Relaxed surfaces of LiGaTe2 (I-42d)

Miller indices refer to the conventional cell with roughly a = 6.4 Å, c = 11.8 Å. A slab's termination, or an adsorbate's site, needn't be the most stable one. Unless it was free, the lattice is the bulk crystal's, which may come from another functional.

A (110) slab (6 Ga, 6 Li and 12 Te atoms), relaxed in r2SCAN:
24
Lattice="7.4336 0 0 -1.9625 7.1699 0 0 0 25.6911" pbc="T T F"
Te 2.969 6.347 6.777
Te 0.046 2.636 7.229
Li 2.645 3.753 7.55
Ga 7.001 0.128 7.733
Li 1.921 7.068 9.234
Te -0.728 6.216 9.388
Ga -0.928 3.58 9.47
Te 4.042 2.668 9.624
Te 0.301 2.727 11.645
Te 2.927 6.165 11.723
Li -1.903 7.143 11.735
Ga 2.804 3.537 11.779
Ga 1.823 7.122 13.912
Te 3.908 2.58 13.968
Li -0.922 3.558 13.956
Te -0.68 6.312 14.046
Te 3.061 6.253 16.067
Ga -1.909 7.165 16.221
Te 0.254 2.631 16.303
Li 2.902 3.483 16.457
Ga 6.02 3.713 17.958
Li 3.627 0.168 18.141
Te -0.936 6.221 18.462
Te 3.95 2.762 18.914

A (101) slab (6 Ga, 6 Li and 12 Te atoms), relaxed in r2SCAN with the first 10 atoms held:
24
Lattice="6.3773 0 0 -3.1887 6.715 0 0 0 30.2978" pbc="T T F"
Li 3.189 2.6 11.943
Te 1.594 0.49 12.742
Ga 0 5.201 13.346
Te -1.483 3.144 14.048
Ga 0 1.086 14.749
Te 1.594 5.797 15.353
Li 3.189 3.687 16.152
Te 1.483 1.629 16.854
Li 0 6.287 17.555
Te -1.594 4.177 18.355
Te 1.636 3.555 7.155
Te -1.54 6.107 8.179
Ga 2.818 1.659 8.358
Ga 0.001 4.181 9.081
Te 4.887 2.065 9.806
Li -3.109 6.576 10.461
Te 1.454 4.651 11.232
Ga -0.018 2.169 18.945
Te 4.913 0.089 19.664
Ga 3.292 4.804 20.444
Te 1.651 2.737 20.91
Li 2.829 0.324 21.455
Li -0.194 3.576 22.61
Te -2.071 5.368 22.732

A (102) slab (10 Ga, 10 Li and 20 Te atoms), relaxed in r2SCAN:
40
Lattice="6.3773 0 0 0 17.389 0 0 0 23.0807" pbc="T T F"
Te 4.781 2.31 6.832
Te 4.526 15.121 6.925
Te 5.008 6.422 7.028
Te 4.732 10.61 7.239
Li 6.14 13.043 7.432
Li 6.031 17.311 7.409
Ga 6.047 4.165 7.842
Ga 6.082 8.55 7.935
Li 3.393 1.942 9.216
Ga 3.386 15.05 9.179
Li 3.326 6.272 9.316
Te 1.765 12.905 9.316
Te 1.705 17.116 9.286
Ga 3.207 10.763 9.39
Te 1.614 4.148 9.515
Te 1.734 8.538 9.466
Li 0.03 12.771 11.418
Te 4.839 15.027 11.427
Ga 0.129 17.082 11.366
Te 4.989 1.843 11.54
Te 4.723 10.538 11.54
Ga 0.129 3.994 11.715
Te 4.839 6.048 11.653
Li 0.03 8.304 11.662
Te 1.734 12.537 13.614
Te 1.614 16.928 13.565
Ga 3.207 10.312 13.69
Te 1.705 3.959 13.795
Te 1.765 8.17 13.764
Li 3.326 14.803 13.765
Li 3.393 1.744 13.865
Ga 3.386 6.025 13.902
Ga 6.082 12.525 15.146
Ga 6.047 16.91 15.238
Li 6.14 8.032 15.649
Li 6.031 3.765 15.672
Te 4.732 10.465 15.842
Te 5.008 14.653 16.053
Te 4.781 1.376 16.248
Te 4.526 5.954 16.156
